Relaxed structures from a DFT study of an adlayer of CH3O on Si-terminated C54-TiSi2(111)

They can include metastable forms and reference structures, such as a clean host or a free molecule. Learned potentials proposed many of the starting structures, and made any amorphous part.

A slab (C12H36O12Si48Ti24), relaxed in rev-vdW-DF2 with the first 30 atoms held:
132
Lattice="11.8869 0 0 -3.2621 11.4608 0 0 0 25" pbc="T T F"
Si 0.07 2.651 6
Si 6.014 2.651 6
Si 2.945 6.471 6
Si 8.889 6.471 6
Si -0.123 10.292 6
Si 5.82 10.292 6
Si 3.042 1.896 6.934
Si 8.986 1.896 6.934
Si -0.026 5.716 6.934
Si 5.917 5.716 6.934
Si 2.849 9.536 6.934
Si 8.792 9.536 6.934
Ti 5.072 0.384 7.256
Ti 11.016 0.384 7.256
Ti 2.004 4.204 7.256
Ti 7.947 4.204 7.256
Ti -1.065 8.024 7.256
Ti 4.879 8.024 7.256
Ti -0.968 3.448 8.19
Ti 4.975 3.448 8.19
Ti 1.907 7.269 8.19
Ti 7.85 7.269 8.19
Ti -1.162 11.089 8.19
Ti 4.782 11.089 8.19
Si 1.062 1.936 8.512
Si 7.005 1.936 8.512
Si 3.937 5.757 8.512
Si 9.88 5.757 8.512
Si 0.868 9.577 8.512
Si 6.812 9.577 8.512
Si 4.01 1.206 9.429
Si 9.949 1.18 9.419
Si 0.938 5.034 9.416
Si 6.864 5.05 9.424
Si 3.798 8.827 9.444
Si -2.161 8.852 9.43
Si 2.905 3.477 9.694
Si 8.806 3.482 9.66
Si -0.186 7.287 9.665
Si 2.734 11.086 9.707
Si 8.684 11.109 9.725
Si 5.828 7.278 9.751
Si -0.277 10.319 10.538
Si 5.732 10.311 10.569
Si 0.069 2.688 10.702
Si 6.025 2.729 10.722
Si 8.79 6.542 10.655
Si 2.906 6.55 10.729
Ti 7.95 1.103 11.041
Ti -1.093 4.957 11
Ti 2.041 1.145 11.075
Ti 4.894 5.013 11.095
Ti 1.761 8.866 11.1
Ti 7.742 8.851 11.086
Si 9.826 2.668 11.786
Ti 4.993 0.384 11.922
Si 3.929 2.742 11.89
Si 0.767 6.536 11.871
Ti -1.213 8.038 11.926
Ti 10.906 0.344 11.963
Ti 1.847 4.179 11.962
Ti 7.854 4.213 11.99
Ti 4.811 7.99 11.96
Si 3.847 10.306 12.128
Si 6.931 6.539 12.232
Si -2.134 10.39 12.223
Si 0.162 10.063 13.025
Si 6.17 10 13.124
Si 9.698 5.623 13.25
Si 0.983 2.167 13.364
Si 7.302 1.529 13.461
Si 4.133 5.577 13.5
O -1.988 7.291 13.741
O 5.648 1.097 13.795
O 11.293 1.479 13.75
O 7.336 3.245 13.824
O 2.484 5.068 13.814
O 4.02 7.303 13.819
H 2.082 8.048 14.068
H 8.74 8.892 14.39
C 3.056 8.053 14.579
H 3.4 9.093 14.632
H 4.711 2.738 14.679
O 10.211 4.831 14.652
H 1.034 6.288 14.696
C 9.068 7.905 14.743
O 0.551 10.019 14.679
H 3.847 1.165 14.763
O 1.785 1.608 14.754
C 4.821 1.652 14.831
O 6.445 9.774 14.786
O 8.008 0.98 14.87
H 0.862 4.538 14.949
O 4.923 5.033 14.874
C 1.588 5.359 14.898
H 8.183 7.274 14.908
H 9.976 0.755 15.145
C 10.962 1.212 15.131
H 6.082 7.746 15.132
C 7.488 3.713 15.179
H 7.437 4.808 15.154
H -1.328 10.445 15.505
H 11.71 0.538 15.571
H 8.455 3.379 15.573
H 2.953 7.642 15.594
H 10.937 2.169 15.678
H -2.251 8.006 15.677
C 6.13 8.71 15.663
H 3.401 11.053 15.675
H 5.273 1.46 15.816
H 6.671 3.326 15.801
H 2.142 5.445 15.844
C -0.322 10.095 15.792
H 2.757 3.056 15.899
C 7.497 0.254 15.967
C 1.991 2.266 15.988
C -1.49 5.328 15.964
H -0.882 6.249 15.975
C 4.823 5.429 16.229
H 5.16 8.881 16.163
H 4.424 6.448 16.348
H -0.406 9.104 16.276
H 1.069 2.723 16.386
H 6.908 8.656 16.446
H 5.048 11.101 16.381
H 9.432 5.543 16.457
H 0.098 10.8 16.529
H -0.968 4.559 16.558
H 2.343 1.523 16.723
H 5.828 5.41 16.686
H 7.141 0.941 16.759
H 4.183 4.729 16.796

A slab (C12H36O12Si48Ti24), relaxed in rev-vdW-DF2 with the first 30 atoms held:
132
Lattice="11.8869 0 0 -3.2621 11.4608 0 0 0 25" pbc="T T F"
Si 0.07 2.651 6
Si 6.014 2.651 6
Si 2.945 6.471 6
Si 8.889 6.471 6
Si -0.123 10.292 6
Si 5.82 10.292 6
Si 3.042 1.896 6.934
Si 8.986 1.896 6.934
Si -0.026 5.716 6.934
Si 5.917 5.716 6.934
Si 2.849 9.536 6.934
Si 8.792 9.536 6.934
Ti 5.072 0.384 7.256
Ti 11.016 0.384 7.256
Ti 2.004 4.204 7.256
Ti 7.947 4.204 7.256
Ti -1.065 8.024 7.256
Ti 4.879 8.024 7.256
Ti -0.968 3.448 8.19
Ti 4.975 3.448 8.19
Ti 1.907 7.269 8.19
Ti 7.85 7.269 8.19
Ti -1.162 11.089 8.19
Ti 4.782 11.089 8.19
Si 1.062 1.936 8.512
Si 7.005 1.936 8.512
Si 3.937 5.757 8.512
Si 9.88 5.757 8.512
Si 0.868 9.577 8.512
Si 6.812 9.577 8.512
Si 4.018 1.198 9.437
Si 9.961 1.196 9.437
Si 0.925 5.044 9.423
Si 6.868 5.044 9.422
Si -2.148 8.834 9.44
Si 3.796 8.834 9.44
Si 2.896 3.462 9.678
Si 8.838 3.462 9.676
Si -0.136 7.272 9.73
Si 5.808 7.273 9.731
Si 2.737 11.097 9.723
Si 8.681 11.098 9.725
Si 2.838 6.545 10.642
Si 8.781 6.546 10.642
Si -0.241 10.315 10.551
Si 5.704 10.315 10.552
Si 0.069 2.711 10.72
Si 6.011 2.711 10.72
Ti 2.025 1.12 11.071
Ti 7.968 1.119 11.068
Ti -1.092 5.006 11.053
Ti 4.852 5.007 11.054
Ti 1.774 8.857 11.082
Ti 7.718 8.857 11.082
Si 3.912 2.693 11.881
Si 9.856 2.691 11.877
Ti 1.899 4.222 11.924
Ti 7.842 4.221 11.922
Ti 4.986 0.338 11.971
Ti 10.926 0.335 11.972
Ti -1.189 7.972 11.951
Ti 4.754 7.97 11.952
Si 0.924 6.527 12.171
Si 6.87 6.527 12.172
Si -2.105 10.33 12.162
Si 3.839 10.328 12.161
Si 0.17 9.993 13.07
Si 6.11 9.992 13.074
Si 3.55 5.697 13.282
Si 9.492 5.698 13.28
Si 7.322 1.649 13.467
Si 1.373 1.653 13.468
O 1.307 3.375 13.754
O 7.259 3.371 13.754
O 3.8 7.355 13.757
O 9.747 7.355 13.759
O -0.272 1.214 13.882
O 5.677 1.213 13.882
H 2.849 9.089 14.366
H 8.789 9.087 14.364
H 0.31 5.03 14.451
H 6.282 5.035 14.456
H 1.884 7.606 14.553
H 7.83 7.602 14.557
C 2.894 8.033 14.652
C 8.839 8.032 14.653
O 0.464 9.682 14.708
O 6.393 9.656 14.708
O 2.187 1.097 14.832
O 8.137 1.09 14.829
C 0.647 4.057 14.829
C 6.595 4.051 14.827
O 3.703 4.946 14.791
O 9.639 4.943 14.787
H -0.23 3.479 15.145
H 5.701 3.486 15.119
H 4.303 0.394 15.157
H 10.246 0.376 15.15
C 5.341 0.72 15.191
C 11.286 0.698 15.184
H -3.218 11.302 15.435
H 2.725 11.33 15.459
H 1.35 4.21 15.66
H 7.286 4.182 15.672
H 3.249 7.936 15.686
H 9.196 7.939 15.687
H -1.339 10.079 15.684
H 4.6 10.089 15.689
C -0.363 9.594 15.844
H 5.465 1.521 15.937
H 11.416 1.485 15.944
H 3.016 2.704 15.873
H 8.964 2.696 15.872
C 5.573 9.598 15.851
C 2.419 1.793 16.049
C 8.37 1.784 16.047
C 4.085 5.47 16.048
C 10.009 5.464 16.049
H -1.125 6.268 15.964
H 4.834 6.276 15.953
H -0.524 8.536 16.119
H 5.404 8.546 16.146
H 1.48 2.072 16.556
H 7.432 2.059 16.556
H 3.211 5.865 16.596
H 9.13 5.86 16.588
H 2.976 1.126 16.725
H 8.931 1.117 16.721
H 4.526 4.659 16.653
H 10.441 4.65 16.657
H 0.138 10.095 16.692
H 6.084 10.108 16.688

A slab (C12H36O12Si48Ti24), relaxed in rev-vdW-DF2 with the first 30 atoms held:
132
Lattice="11.8869 0 0 -3.2621 11.4608 0 0 0 25" pbc="T T F"
Si 0.07 2.651 6
Si 6.014 2.651 6
Si 2.945 6.471 6
Si 8.889 6.471 6
Si -0.123 10.292 6
Si 5.82 10.292 6
Si 3.042 1.896 6.934
Si 8.986 1.896 6.934
Si -0.026 5.716 6.934
Si 5.917 5.716 6.934
Si 2.849 9.536 6.934
Si 8.792 9.536 6.934
Ti 5.072 0.384 7.256
Ti 11.016 0.384 7.256
Ti 2.004 4.204 7.256
Ti 7.947 4.204 7.256
Ti -1.065 8.024 7.256
Ti 4.879 8.024 7.256
Ti -0.968 3.448 8.19
Ti 4.975 3.448 8.19
Ti 1.907 7.269 8.19
Ti 7.85 7.269 8.19
Ti -1.162 11.089 8.19
Ti 4.782 11.089 8.19
Si 1.062 1.936 8.512
Si 7.005 1.936 8.512
Si 3.937 5.757 8.512
Si 9.88 5.757 8.512
Si 0.868 9.577 8.512
Si 6.812 9.577 8.512
Si 4.007 1.193 9.44
Si 9.95 1.193 9.439
Si 0.935 5.044 9.415
Si 6.878 5.044 9.415
Si -2.144 8.837 9.441
Si 3.8 8.837 9.441
Si 2.891 3.466 9.66
Si 8.834 3.466 9.66
Si -0.153 7.281 9.704
Si 5.79 7.28 9.704
Si 2.74 11.096 9.727
Si 8.683 11.096 9.726
Si -0.241 10.315 10.572
Si 5.703 10.315 10.572
Si 0.046 2.7 10.706
Si 5.989 2.7 10.706
Si 2.835 6.533 10.687
Si 8.778 6.532 10.687
Ti -1.079 4.984 10.974
Ti 4.864 4.984 10.974
Ti 2.009 1.122 11.075
Ti 7.953 1.123 11.075
Ti 1.784 8.857 11.103
Ti 7.727 8.857 11.103
Si 3.883 2.695 11.881
Si 9.827 2.695 11.88
Ti 1.893 4.229 11.907
Ti 7.836 4.229 11.907
Ti -1.198 7.986 11.926
Ti 4.746 7.986 11.925
Ti 4.983 0.34 11.963
Ti 10.928 0.34 11.963
Si 0.864 6.569 12.149
Si 6.808 6.568 12.15
Si -2.067 10.332 12.218
Si 3.877 10.332 12.219
Si 0.236 9.964 13.115
Si 6.181 9.964 13.114
Si 1.332 1.728 13.455
Si 7.276 1.727 13.455
Si 2.785 5.809 13.598
Si 8.729 5.807 13.598
O 1.009 3.425 13.71
O 6.953 3.424 13.711
O -2.012 7.087 13.709
O 3.932 7.088 13.708
O -0.252 1.129 13.857
O 5.692 1.128 13.857
H -0.133 5.024 14.314
H 5.809 5.022 14.313
H -0.959 3.442 14.403
H 4.985 3.438 14.405
C -0.003 3.963 14.569
C 5.94 3.962 14.569
H -0.407 7.731 14.807
H 5.537 7.731 14.806
O 0.627 9.671 14.761
O 6.574 9.673 14.761
O 2.195 1.349 14.853
O 8.137 1.347 14.853
C -1.453 7.467 14.98
C 4.49 7.469 14.979
H 4.251 0.622 15.192
H 10.194 0.625 15.192
C 5.333 0.747 15.189
C 11.276 0.75 15.189
O 2.435 5.56 15.22
O 8.38 5.558 15.221
H -2.007 8.337 15.361
H 3.938 8.34 15.359
H 2.564 11.26 15.459
H 8.508 11.265 15.462
H 0.301 3.873 15.623
H 6.246 3.874 15.624
H 2.603 3.229 15.698
H 8.548 3.227 15.699
H -1.521 6.634 15.692
H 4.42 6.636 15.691
H 1.684 7.472 15.688
H 7.629 7.47 15.689
H -1.043 10.409 15.793
H 4.906 10.414 15.794
H -0.323 1.539 15.899
H 5.622 1.534 15.9
C 2.378 2.191 15.987
C 8.32 2.189 15.988
C -0.05 9.963 15.968
C 5.898 9.964 15.968
C 1.85 6.479 16.141
C 7.793 6.477 16.141
H 0.88 6.08 16.481
H 6.823 6.078 16.481
H 3.217 1.798 16.58
H 9.158 1.793 16.582
H 1.486 2.19 16.639
H 7.427 2.19 16.639
H -0.164 9.042 16.568
H 5.78 9.043 16.566
H 0.542 10.67 16.574
H 6.492 10.668 16.576
H 2.506 6.593 17.02
H 8.449 6.59 17.021

A slab (C12H36O12Si48Ti24), relaxed in rev-vdW-DF2 with the first 30 atoms held:
132
Lattice="11.8869 0 0 -3.2621 11.4608 0 0 0 25" pbc="T T F"
Si 0.07 2.651 6
Si 6.014 2.651 6
Si 2.945 6.471 6
Si 8.889 6.471 6
Si -0.123 10.292 6
Si 5.82 10.292 6
Si 3.042 1.896 6.934
Si 8.986 1.896 6.934
Si -0.026 5.716 6.934
Si 5.917 5.716 6.934
Si 2.849 9.536 6.934
Si 8.792 9.536 6.934
Ti 5.072 0.384 7.256
Ti 11.016 0.384 7.256
Ti 2.004 4.204 7.256
Ti 7.947 4.204 7.256
Ti -1.065 8.024 7.256
Ti 4.879 8.024 7.256
Ti -0.968 3.448 8.19
Ti 4.975 3.448 8.19
Ti 1.907 7.269 8.19
Ti 7.85 7.269 8.19
Ti -1.162 11.089 8.19
Ti 4.782 11.089 8.19
Si 1.062 1.936 8.512
Si 7.005 1.936 8.512
Si 3.937 5.757 8.512
Si 9.88 5.757 8.512
Si 0.868 9.577 8.512
Si 6.812 9.577 8.512
Si 3.99 1.157 9.418
Si 9.943 1.194 9.425
Si 6.888 5.047 9.437
Si 0.911 5.064 9.403
Si -2.15 8.828 9.421
Si 3.772 8.851 9.427
Si 2.837 3.5 9.606
Si 8.836 3.477 9.681
Si -0.142 7.289 9.713
Si 5.778 7.278 9.746
Si 2.74 11.114 9.736
Si 8.674 11.079 9.692
Si 5.68 10.282 10.534
Si 2.835 6.569 10.601
Si -0.244 10.288 10.565
Si 0.072 2.703 10.684
Si 6.101 2.725 10.747
Si 8.823 6.548 10.682
Ti -1.062 4.996 11.02
Ti 4.871 4.989 11.012
Ti 7.73 8.853 11.041
Ti 1.988 1.079 11.062
Ti 7.987 1.08 11.126
Ti 1.767 8.839 11.098
Si 3.889 2.661 11.629
Si 9.874 2.688 11.818
Ti 4.917 0.324 11.945
Ti 10.95 0.377 11.905
Ti 1.859 4.162 11.928
Ti -1.156 7.989 11.942
Ti 7.914 4.202 12.01
Ti 4.794 8.003 12.04
Si -2.147 10.293 12.134
Si 0.897 6.494 12.155
Si 6.855 6.468 12.208
Si 3.762 10.299 12.173
Si 3.396 5.852 12.872
Si 6.119 10.114 13.011
Si 0.162 10.048 13.124
Si 9.661 5.673 13.294
Si 7.21 1.484 13.528
Si 1.267 1.561 13.488
O 5.484 1.349 13.73
O 6.355 7.235 13.704
O 11.495 1.169 13.8
O 1.333 3.291 13.773
O 3.709 7.276 13.785
O -2.005 7.35 13.751
O 7.458 3.162 13.966
H 4.685 3.213 14.225
H 8.086 8.22 14.356
C 4.758 2.193 14.641
H 10.379 2.747 14.592
H 5.648 5.475 14.596
H 2.715 8.884 14.619
O 6.714 10.128 14.589
O 10.318 4.926 14.67
C 9.12 8.126 14.696
H -2.32 9.126 14.74
H 3.766 1.759 14.792
H 1.932 7.286 14.839
C 2.893 7.818 14.819
O 0.436 9.954 14.808
C 10.691 1.726 14.859
C 6.102 6.447 14.864
O 7.657 0.687 14.954
O 1.925 1.112 14.961
H 9.823 1.074 15.001
H 1.025 4.92 14.984
C 1.478 3.924 15.053
H -0.018 7.958 15.214
C 7.615 3.57 15.335
H 2.548 4.019 15.302
H 8.186 4.497 15.347
H 7.056 6.264 15.383
H 5.428 6.989 15.538
H 5.275 2.235 15.608
H 2.554 11.331 15.564
H 9.168 7.653 15.688
C 0.17 8.914 15.729
H 5.187 9.266 15.724
H -2.624 11.07 15.65
H 11.278 1.761 15.789
H 0.977 3.332 15.831
H 6.635 3.739 15.807
H 3.406 7.69 15.789
C 6.199 9.692 15.824
H 8.16 2.796 15.896
C 6.777 0.222 15.974
C 1.438 0.287 15.998
C -1.389 5.376 15.997
H -0.694 6.23 16.054
H 6.862 8.919 16.252
H 1.035 8.798 16.406
H -0.709 9.148 16.352
H -0.987 11.159 16.392
H 9.544 5.676 16.469
H 6.157 10.54 16.529
H 3.995 10.849 16.5
H -0.971 4.547 16.591
H 6.58 1.017 16.718
H 1.032 0.906 16.82

A slab (C16H48O16Si48Ti24), relaxed in rev-vdW-DF2 with the first 30 atoms held:
152
Lattice="11.8869 0 0 -3.2621 11.4608 0 0 0 25" pbc="T T F"
Si 0.07 2.651 6
Si 6.014 2.651 6
Si 2.945 6.471 6
Si 8.889 6.471 6
Si -0.123 10.292 6
Si 5.82 10.292 6
Si 3.042 1.896 6.934
Si 8.986 1.896 6.934
Si -0.026 5.716 6.934
Si 5.917 5.716 6.934
Si 2.849 9.536 6.934
Si 8.792 9.536 6.934
Ti 5.072 0.384 7.256
Ti 11.016 0.384 7.256
Ti 2.004 4.204 7.256
Ti 7.947 4.204 7.256
Ti -1.065 8.024 7.256
Ti 4.879 8.024 7.256
Ti -0.968 3.448 8.19
Ti 4.975 3.448 8.19
Ti 1.907 7.269 8.19
Ti 7.85 7.269 8.19
Ti -1.162 11.089 8.19
Ti 4.782 11.089 8.19
Si 1.062 1.936 8.512
Si 7.005 1.936 8.512
Si 3.937 5.757 8.512
Si 9.88 5.757 8.512
Si 0.868 9.577 8.512
Si 6.812 9.577 8.512
Si 3.977 1.208 9.425
Si 9.921 1.208 9.425
Si 0.947 5.031 9.422
Si 6.891 5.03 9.423
Si -2.158 8.842 9.436
Si 3.785 8.843 9.436
Si 2.907 3.478 9.701
Si 8.852 3.477 9.703
Si -0.167 7.26 9.683
Si 5.777 7.259 9.682
Si 2.71 11.121 9.731
Si 8.653 11.12 9.73
Si -0.239 10.316 10.502
Si 5.705 10.317 10.502
Si 0.09 2.715 10.704
Si 6.034 2.715 10.704
Si 2.901 6.541 10.703
Si 8.844 6.54 10.703
Ti -1.06 4.974 10.954
Ti 4.882 4.974 10.954
Ti 1.728 8.815 11.026
Ti 7.671 8.813 11.024
Ti 2.043 1.106 11.191
Ti 7.988 1.108 11.192
Ti -1.16 7.992 11.907
Ti 4.785 7.995 11.907
Ti 4.906 0.351 11.956
Ti 10.85 0.35 11.954
Si 3.966 2.751 11.957
Si 9.914 2.754 11.965
Ti 1.999 4.309 11.985
Ti 7.944 4.308 11.985
Si 0.898 6.544 12.04
Si 6.841 6.543 12.038
Si -2.294 10.243 12.155
Si 3.651 10.244 12.154
Si -0.053 10.193 13.029
Si 5.892 10.193 13.031
Si 1.048 1.773 13.528
Si 6.987 1.779 13.531
O 5.16 1.843 13.574
O 11.106 1.842 13.57
O -3.065 10.88 13.624
O 2.887 10.899 13.619
O 1.229 3.482 13.769
O 7.159 3.491 13.767
O -1.729 6.987 13.76
O 4.213 6.998 13.759
H 5.34 4.47 13.919
H -0.529 4.558 13.951
Si 2.879 5.915 14.055
Si 8.833 5.891 14.056
H 2.083 9.145 14.418
H 8 9.126 14.413
H 3.617 0.944 14.625
H 9.556 0.939 14.608
C 0.288 4.194 14.583
C 6.194 4.204 14.552
H 5.833 7.913 14.646
H -0.161 7.971 14.667
C 2.715 9.991 14.712
C 8.658 9.953 14.703
O -0.085 10.19 14.718
O 5.847 10.182 14.718
C 4.393 1.692 14.796
C 10.337 1.679 14.79
H 6.661 5.116 14.938
C -0.991 7.324 14.949
C 4.956 7.34 14.944
H 3.94 2.665 15.021
H 9.888 2.65 15.027
O 1.918 6.947 14.995
O 7.877 6.927 15.003
H -2.245 9.551 14.952
H 3.701 9.617 14.994
O 1.321 1.268 15.12
O 7.268 1.28 15.124
H 0.798 5.04 15.055
O 3.469 4.833 15.227
O 9.421 4.808 15.228
H -0.117 3.543 15.362
H 5.848 3.592 15.391
H -0.591 6.414 15.402
H 5.284 6.425 15.446
H 11.005 1.333 15.589
H 5.063 1.363 15.601
H 4.332 7.93 15.627
H 2.276 10.537 15.555
H 8.254 10.493 15.568
H -1.645 7.839 15.667
H 2.008 3.042 15.986
H 7.946 3.064 15.977
C -0.29 10.387 16.084
C 5.686 10.402 16.087
C 1.652 2.042 16.257
C 7.599 2.062 16.255
H -1.23 10.925 16.266
H 4.75 10.94 16.289
C 7.738 7.18 16.381
C 1.825 7.271 16.364
H 7.221 8.144 16.509
H 1.384 8.275 16.458
H 0.539 10.967 16.532
H 6.525 10.99 16.503
C 3.62 4.807 16.634
C 9.627 4.791 16.628
H -0.336 9.416 16.612
H 5.659 9.438 16.63
H 2.447 1.532 16.828
H 8.4 1.561 16.825
H 0.773 2.143 16.924
H 6.722 2.159 16.926
H 4.122 3.863 16.912
H 10.175 3.868 16.889
H 7.13 6.401 16.882
H 1.168 6.561 16.904
H 2.799 7.287 16.878
H 8.701 7.25 16.912
H 4.24 5.638 17.014
H 10.226 5.646 16.985
H 2.65 4.834 17.158
H 8.676 4.78 17.187

A slab (C16H48O16Si48Ti24), relaxed in rev-vdW-DF2 with the first 30 atoms held:
152
Lattice="11.8869 0 0 -3.2621 11.4608 0 0 0 25" pbc="T T F"
Si 0.07 2.651 6
Si 6.014 2.651 6
Si 2.945 6.471 6
Si 8.889 6.471 6
Si -0.123 10.292 6
Si 5.82 10.292 6
Si 3.042 1.896 6.934
Si 8.986 1.896 6.934
Si -0.026 5.716 6.934
Si 5.917 5.716 6.934
Si 2.849 9.536 6.934
Si 8.792 9.536 6.934
Ti 5.072 0.384 7.256
Ti 11.016 0.384 7.256
Ti 2.004 4.204 7.256
Ti 7.947 4.204 7.256
Ti -1.065 8.024 7.256
Ti 4.879 8.024 7.256
Ti -0.968 3.448 8.19
Ti 4.975 3.448 8.19
Ti 1.907 7.269 8.19
Ti 7.85 7.269 8.19
Ti -1.162 11.089 8.19
Ti 4.782 11.089 8.19
Si 1.062 1.936 8.512
Si 7.005 1.936 8.512
Si 3.937 5.757 8.512
Si 9.88 5.757 8.512
Si 0.868 9.577 8.512
Si 6.812 9.577 8.512
Si 3.979 1.21 9.424
Si 9.919 1.207 9.425
Si 0.948 5.029 9.425
Si 6.89 5.033 9.42
Si -2.159 8.843 9.436
Si 3.784 8.839 9.437
Si 2.91 3.477 9.707
Si 8.849 3.48 9.697
Si -0.166 7.257 9.682
Si 5.777 7.262 9.686
Si 2.709 11.117 9.727
Si 8.655 11.123 9.732
Si -0.237 10.319 10.499
Si 5.703 10.313 10.502
Si 0.093 2.715 10.705
Si 6.033 2.718 10.699
Si 2.9 6.535 10.707
Si 8.844 6.544 10.704
Ti -1.063 4.973 10.954
Ti 4.886 4.976 10.953
Ti 1.727 8.81 11.022
Ti 7.671 8.817 11.028
Ti 2.05 1.112 11.193
Ti 7.981 1.103 11.187
Ti 4.91 0.353 11.95
Si 9.903 2.747 11.944
Ti -1.155 8 11.903
Ti 4.776 7.985 11.916
Ti 10.846 0.35 11.956
Si 3.981 2.757 11.976
Ti 2.002 4.302 11.994
Ti 7.946 4.316 11.979
Si 0.896 6.54 12.039
Si 6.839 6.549 12.045
Si -2.289 10.247 12.15
Si 3.643 10.238 12.158
Si -0.041 10.186 13.019
Si 5.882 10.194 13.03
Si 1.038 1.769 13.543
Si 6.996 1.784 13.515
O 11.1 1.838 13.576
O 5.159 1.86 13.555
O -3.055 10.919 13.605
O 2.864 10.875 13.623
O 1.205 3.488 13.774
O 7.181 3.491 13.76
O -1.738 7.038 13.76
O 4.193 6.981 13.787
H -0.686 4.332 13.903
H 5.451 4.611 13.962
Si 2.885 5.87 14.097
Si 8.814 5.954 14.051
H 1.961 9.167 14.441
H 8.059 9.168 14.428
C 0.212 4.207 14.518
H 3.611 0.955 14.595
H 9.56 0.956 14.646
C 6.252 4.2 14.588
H -0.051 7.863 14.611
H 5.693 8.048 14.72
C 2.683 9.951 14.702
C 8.649 10.046 14.722
O 5.847 10.201 14.718
O -0.2 10.313 14.695
C 4.388 1.7 14.776
C 10.332 1.712 14.8
H 0.61 5.194 14.764
C -0.979 7.385 14.932
H 3.644 9.477 14.911
H 3.935 2.67 15.008
H 9.874 2.688 15.003
O 7.835 6.972 14.986
C 4.92 7.326 14.982
O 1.319 1.266 15.132
O 7.256 1.275 15.108
H 6.779 5.012 15.102
O 1.968 6.922 15.088
H -2.249 9.728 15.055
O 9.413 4.876 15.223
H 5.822 3.529 15.334
O 3.46 4.775 15.267
H -0.044 3.672 15.44
H 5.4 6.433 15.389
H -0.732 6.474 15.485
H 8.154 10.603 15.525
H 5.06 1.363 15.575
H 11.002 1.407 15.614
H -1.554 8.063 15.575
H 2.353 10.512 15.585
H 4.232 7.753 15.728
H 2.009 3.039 16.001
H 7.954 3.04 15.983
C -0.116 10.363 16.083
C 5.61 10.382 16.082
C 7.591 2.041 16.248
H 4.666 10.915 16.249
C 1.652 2.036 16.269
C 7.796 7.343 16.347
H 7.397 8.366 16.424
H 0.518 11.2 16.425
C 1.69 6.88 16.466
H 0.315 9.434 16.494
H -1.12 10.509 16.521
C 3.803 4.768 16.643
C 9.524 4.832 16.632
H 5.559 9.405 16.599
H 6.429 10.96 16.551
H 0.905 7.619 16.694
H 2.446 1.522 16.837
H 8.382 1.523 16.817
H 4.531 3.957 16.822
H 1.317 5.892 16.795
H 8.783 7.333 16.834
H 0.774 2.134 16.938
H 6.712 2.145 16.915
H 9.999 3.875 16.913
H 7.125 6.676 16.924
H 10.152 5.645 17.037
H 4.261 5.709 16.983
H 8.542 4.877 17.132
H 2.57 7.139 17.082
H 2.926 4.564 17.278
